Relaxed structures from a DFT study of gaseous SiMe2Ph; name: dimethyl(phenyl)silicon

They can include metastable forms and fragments. An ion may have rearranged or come apart. Learned potentials proposed many of the starting structures.

The neutral form of SiMe2Ph (8 C, 11 H and 1 Si atoms, doublet), relaxed in ωB97X-D3(BJ):
20
pbc="F F F"
Si -1.06 -0.354 -1.237
C 0.046 -0.645 -2.728
H -0.548 -0.65 -3.655
H 0.801 0.156 -2.807
H 0.576 -1.608 -2.666
C -2.069 1.217 -1.45
H -1.404 2.098 -1.48
H -2.787 1.361 -0.629
H -2.638 1.186 -2.392
C 1.16 -0.993 0.449
C 1.905 -0.962 1.628
C 1.45 -0.224 2.724
C 0.247 0.48 2.632
C -0.494 0.446 1.451
C -0.051 -0.286 0.333
H 1.533 -1.575 -0.4
H 2.847 -1.515 1.694
H 2.033 -0.198 3.649
H -0.115 1.06 3.487
H -1.434 1.004 1.397

The cation of SiMe2Ph (8 C, 11 H and 1 Si atoms, charge +1, singlet), relaxed in ωB97X-D3(BJ):
20
pbc="F F F"
Si -0.613 0.196 -1.283
C 0.038 -0.611 -2.789
H -0.701 -1.352 -3.145
H 0.144 0.137 -3.594
H 1 -1.119 -2.638
C -2.075 1.277 -1.485
H -1.764 2.198 -2.01
H -2.547 1.561 -0.535
H -2.821 0.783 -2.13
C 1.285 -0.891 0.449
C 1.875 -1.081 1.693
C 1.343 -0.438 2.817
C 0.223 0.394 2.709
C -0.374 0.587 1.469
C 0.15 -0.054 0.319
H 1.707 -1.395 -0.425
H 2.749 -1.729 1.793
H 1.811 -0.588 3.795
H -0.181 0.889 3.596
H -1.25 1.237 1.393

The anion of SiMe2Ph (8 C, 11 H and 1 Si atoms, charge -1, singlet), relaxed in ωB97X-D3(BJ):
20
pbc="F F F"
Si 0.703 0.242 -1.768
C 1.83 1.641 -1.018
H 2.179 2.312 -1.824
H 2.732 1.224 -0.537
H 1.296 2.255 -0.267
C -0.834 1.347 -2.21
H -1.681 0.752 -2.594
H -1.194 1.946 -1.35
H -0.549 2.047 -3.016
C -1.279 -0.699 0.22
C -1.695 -1.316 1.406
C -0.755 -1.77 2.335
C 0.606 -1.599 2.051
C 1.005 -0.993 0.858
C 0.082 -0.516 -0.098
H -2.042 -0.348 -0.483
H -2.766 -1.438 1.609
H -1.075 -2.25 3.267
H 1.361 -1.948 2.765
H 2.077 -0.888 0.653

The neutral form of SiMePh (7 C, 8 H and 1 Si atoms, singlet), relaxed in ωB97X-D3(BJ):
16
pbc="F F F"
Si -1.721 0.531 1.529
C -3.025 0.284 0.175
H -4.044 0.46 0.55
H -2.845 0.973 -0.67
H -2.979 -0.741 -0.233
C -0.039 -0.198 -0.782
C 1.197 -0.448 -1.375
C 2.368 -0.346 -0.616
C 2.301 0.005 0.732
C 1.057 0.255 1.317
C -0.137 0.159 0.577
H -0.944 -0.284 -1.391
H 1.254 -0.724 -2.433
H 3.338 -0.544 -1.082
H 3.216 0.085 1.326
H 1.005 0.532 2.376

The cation of SiMePh (7 C, 8 H and 1 Si atoms, charge +1, doublet), relaxed in ωB97X-D3(BJ):
16
pbc="F F F"
Si 0.147 1.108 -1.81
C -0.339 2.853 -1.487
H -0.232 3.491 -2.375
H -1.394 2.86 -1.159
H 0.29 3.248 -0.67
C -0.234 0.252 0.803
C -0.238 -0.7 1.814
C 0.135 -2.02 1.527
C 0.512 -2.404 0.235
C 0.519 -1.463 -0.787
C 0.146 -0.126 -0.51
H -0.524 1.282 1.029
H -0.529 -0.42 2.829
H 0.13 -2.764 2.329
H 0.799 -3.439 0.032
H 0.81 -1.758 -1.799

The anion of SiMePh (7 C, 8 H and 1 Si atoms, charge -1, doublet), relaxed in ωB97X-D3(BJ):
16
pbc="F F F"
Si -1.744 0.535 1.576
C -3.04 0.269 0.142
H -4.06 0.445 0.525
H -2.879 0.964 -0.704
H -3.012 -0.76 -0.264
C -0.039 -0.186 -0.743
C 1.189 -0.436 -1.362
C 2.385 -0.346 -0.641
C 2.322 0.004 0.719
C 1.094 0.253 1.325
C -0.14 0.171 0.627
H -0.951 -0.269 -1.343
H 1.214 -0.705 -2.426
H 3.348 -0.543 -1.125
H 3.246 0.081 1.305
H 1.067 0.525 2.388
